Relaxed structures from a DFT study of one Cs atom on free-standing pristine monolayer 1H-MoS2

They can include metastable forms and reference structures, such as a clean host or a free molecule. Learned potentials proposed many of the starting structures, and made any amorphous part.

A slab (CsMo27S54, net moment 1 μB), relaxed in r2SCAN+rVV10:
82
Lattice="14.2758 8.2421 0 -14.2758 8.2421 0 0 0 17" pbc="T T F"
S -1.602 0.924 5.523
S 1.574 0.922 5.529
S -3.187 3.668 5.525
S -0.014 3.668 5.523
S 3.166 3.67 5.522
S 6.337 3.669 5.524
S -7.939 6.417 5.521
S -4.769 6.414 5.523
S -1.597 6.414 5.523
S 1.575 6.413 5.524
S 4.748 6.413 5.522
S 7.921 6.414 5.522
S 11.089 6.416 5.523
S -9.521 9.165 5.522
S -6.351 9.164 5.524
S -3.183 9.161 5.523
S -0.011 9.156 5.524
S 3.162 9.158 5.523
S 6.333 9.161 5.522
S 9.503 9.162 5.524
S -4.768 11.908 5.523
S -1.597 11.904 5.521
S 1.574 11.901 5.521
S 4.748 11.904 5.521
S 7.92 11.909 5.522
S -0.013 14.654 5.529
S 3.164 14.656 5.528
Mo -0.02 1.841 7.077
Mo 3.172 1.841 7.076
Mo -7.942 4.584 7.075
Mo -4.771 4.584 7.078
Mo -1.599 4.585 7.078
Mo 1.575 4.582 7.078
Mo 4.75 4.584 7.078
Mo 7.923 4.584 7.078
Mo -9.518 7.335 7.075
Mo -6.353 7.331 7.077
Mo -3.183 7.33 7.078
Mo -0.011 7.327 7.078
Mo 3.162 7.327 7.078
Mo 6.334 7.329 7.077
Mo 9.503 7.331 7.078
Mo 12.669 7.336 7.076
Mo -7.937 10.08 7.08
Mo -4.767 10.078 7.078
Mo -1.598 10.074 7.078
Mo 1.576 10.071 7.079
Mo 4.749 10.074 7.076
Mo 7.917 10.078 7.077
Mo 11.087 10.08 7.081
Mo -3.182 12.824 7.077
Mo -0.011 12.812 7.075
Mo 3.16 12.813 7.074
Mo 1.576 15.571 7.08
S -1.602 0.923 8.634
S 1.575 0.937 8.62
S -3.188 3.671 8.632
S -0.014 3.67 8.631
S 3.167 3.672 8.63
S 6.337 3.671 8.632
S -7.937 6.416 8.629
S -4.769 6.413 8.631
S -1.597 6.415 8.632
S 1.575 6.413 8.631
S 4.749 6.413 8.631
S 7.92 6.415 8.632
S 11.086 6.415 8.63
S -9.522 9.163 8.633
S -6.349 9.163 8.632
S -3.184 9.161 8.632
S -0.012 9.155 8.632
S 3.165 9.157 8.631
S 6.333 9.161 8.631
S 9.5 9.162 8.632
S -4.768 11.908 8.631
S -1.598 11.903 8.63
S 1.575 11.902 8.632
S 4.75 11.903 8.628
S 7.919 11.91 8.63
S -0.026 14.645 8.619
S 3.18 14.646 8.619
Cs 1.565 15.57 11.479

A slab (CsMo27S54, net moment 1 μB), relaxed in r2SCAN+rVV10:
82
Lattice="14.2758 8.2421 0 -14.2758 8.2421 0 0 0 17" pbc="T T F"
S -3.179 3.661 5.521
S -0.002 3.659 5.528
S 3.178 3.659 5.521
S -7.932 6.405 5.522
S -4.764 6.406 5.523
S -1.591 6.405 5.521
S 1.589 6.406 5.521
S 4.76 6.406 5.522
S 7.931 6.403 5.521
S 12.686 9.149 5.528
S -12.688 9.15 5.528
S -9.515 9.154 5.52
S -6.345 9.151 5.521
S -3.173 9.152 5.521
S -0.002 9.151 5.522
S 3.172 9.15 5.521
S 6.344 9.152 5.521
S 9.511 9.154 5.521
S -7.928 11.901 5.522
S -4.76 11.898 5.521
S -1.587 11.894 5.523
S 1.586 11.895 5.523
S 4.756 11.899 5.521
S 7.926 11.9 5.522
S -3.173 14.642 5.52
S -0.002 14.639 5.521
S 3.171 14.641 5.521
Mo -0.001 1.825 7.079
Mo -4.765 4.575 7.079
Mo -1.597 4.579 7.075
Mo 1.596 4.578 7.075
Mo 4.762 4.575 7.078
Mo -9.518 7.321 7.075
Mo -6.348 7.321 7.076
Mo -3.176 7.322 7.076
Mo -0.002 7.319 7.076
Mo 3.174 7.322 7.076
Mo 6.346 7.321 7.076
Mo 9.517 7.319 7.075
Mo -11.094 10.073 7.074
Mo -7.929 10.068 7.076
Mo -4.76 10.067 7.076
Mo -1.588 10.064 7.077
Mo 1.586 10.064 7.077
Mo 4.757 10.067 7.076
Mo 7.926 10.068 7.076
Mo 11.092 10.073 7.074
Mo -6.343 12.815 7.076
Mo -3.174 12.811 7.076
Mo -0.001 12.808 7.079
Mo 3.172 12.811 7.076
Mo 6.341 12.815 7.076
Mo -1.588 15.55 7.074
Mo 1.585 15.55 7.074
S -3.179 3.66 8.632
S -0.002 3.675 8.619
S 3.177 3.659 8.632
S -7.933 6.405 8.629
S -4.764 6.408 8.63
S -1.591 6.408 8.629
S 1.59 6.409 8.628
S 4.761 6.409 8.63
S 7.931 6.404 8.629
S -12.673 9.142 8.618
S -0.002 9.15 8.63
S 12.672 9.141 8.618
S -9.513 9.153 8.629
S -6.345 9.151 8.63
S -3.174 9.152 8.63
S 3.172 9.151 8.63
S 6.343 9.152 8.63
S 9.509 9.153 8.628
S -7.926 11.9 8.63
S -4.76 11.898 8.63
S -1.589 11.892 8.63
S 1.588 11.893 8.631
S 4.756 11.898 8.63
S 7.924 11.899 8.63
S -3.175 14.641 8.629
S -0.002 14.64 8.632
S 3.173 14.639 8.628
Cs -0.001 1.813 11.48

A slab (CsMo27S54, net moment 1 μB), relaxed in r2SCAN+rVV10:
82
Lattice="14.2758 8.2421 0 -14.2758 8.2421 0 0 0 17" pbc="T T F"
S -1.59 0.918 5.525
S 1.588 0.92 5.526
S -6.347 3.665 5.524
S -3.179 3.669 5.523
S -0.001 3.666 5.524
S 3.177 3.669 5.522
S 6.346 3.666 5.524
S -11.1 6.409 5.525
S -7.933 6.412 5.524
S -4.762 6.41 5.522
S -1.587 6.41 5.523
S 1.585 6.411 5.524
S 4.759 6.411 5.522
S 7.93 6.413 5.524
S 11.098 6.409 5.524
S -9.511 9.158 5.521
S -6.343 9.159 5.522
S -3.176 9.155 5.522
S -0.002 9.153 5.522
S 3.173 9.156 5.522
S 6.341 9.16 5.523
S 9.509 9.157 5.522
S -4.76 11.903 5.524
S -1.589 11.899 5.521
S 1.587 11.899 5.521
S 4.757 11.903 5.524
S -0.001 14.646 5.526
Mo -0.002 1.839 7.075
Mo 3.185 1.839 7.074
Mo -7.933 4.58 7.078
Mo -4.764 4.582 7.078
Mo -1.589 4.58 7.078
Mo 1.587 4.581 7.078
Mo 4.762 4.583 7.078
Mo 7.931 4.581 7.078
Mo -12.685 7.324 7.075
Mo -9.514 7.328 7.078
Mo -6.345 7.327 7.077
Mo -3.175 7.325 7.077
Mo -0.001 7.324 7.078
Mo 3.173 7.326 7.078
Mo 6.343 7.328 7.078
Mo 9.513 7.327 7.079
Mo 12.682 7.323 7.075
Mo -7.928 10.076 7.077
Mo -4.759 10.072 7.077
Mo -1.589 10.068 7.077
Mo 1.585 10.069 7.077
Mo 4.757 10.073 7.078
Mo 7.926 10.076 7.078
Mo 11.09 10.08 7.074
Mo -3.173 12.817 7.078
Mo -0.001 12.805 7.074
Mo 3.17 12.816 7.079
S -1.6 0.925 8.618
S 1.599 0.926 8.617
S -6.348 3.666 8.632
S -3.18 3.668 8.63
S -0.001 3.667 8.633
S 3.178 3.668 8.63
S 6.346 3.666 8.632
S -11.1 6.409 8.632
S -7.931 6.412 8.632
S -4.762 6.411 8.632
S -1.588 6.412 8.631
S 1.586 6.412 8.631
S 4.759 6.412 8.633
S 7.929 6.412 8.632
S 11.098 6.408 8.632
S -9.511 9.16 8.63
S -6.343 9.159 8.631
S -3.175 9.156 8.631
S -0.002 9.153 8.631
S 3.173 9.156 8.632
S 6.34 9.16 8.632
S 9.508 9.159 8.631
S -4.76 11.902 8.631
S -1.588 11.897 8.63
S 1.585 11.897 8.63
S 4.757 11.902 8.632
S -0.001 14.634 8.616
Cs 0.005 16.474 11.479
